Relaxed surfaces of SrO2 (C2/c)

Miller indices refer to the conventional cell with roughly a = 7.4 Å, b = 3.9 Å, c = 7.2 Å, beta = 118.0°. A slab's termination, or an adsorbate's site, needn't be the most stable one. Unless it was free, the lattice is the bulk crystal's, which may come from another functional.

A (10-1) slab (20 O and 10 Sr atoms), relaxed in r2SCAN:
30
Lattice="3.8126 0 0 0 7.4684 0 0 0 29.2659" pbc="T T F"
O 2.527 0.82 7.697
O 3.192 4.554 7.697
Sr 1.312 2.95 8.343
Sr 0.595 6.684 8.343
O 3.169 1.335 8.954
O 2.55 5.069 8.954
O 1.291 2.774 10.861
O 0.615 6.508 10.861
Sr 3.198 1.182 11.473
Sr 2.52 4.916 11.473
O 0.623 3.321 12.079
O 1.284 7.055 12.079
O 3.189 1.013 14.02
O 2.53 4.748 14.02
Sr 0.617 3.149 14.633
Sr 1.289 6.884 14.633
O 2.53 1.551 15.246
O 3.189 5.285 15.246
O 0.623 2.978 17.186
O 1.284 6.712 17.186
Sr 2.52 1.382 17.793
Sr 3.198 5.117 17.793
O 1.291 3.525 18.405
O 0.615 7.259 18.405
O 2.55 1.23 20.312
O 3.169 4.964 20.312
Sr 1.312 3.349 20.923
Sr 0.595 7.083 20.923
O 3.192 1.745 21.569
O 2.527 5.479 21.569
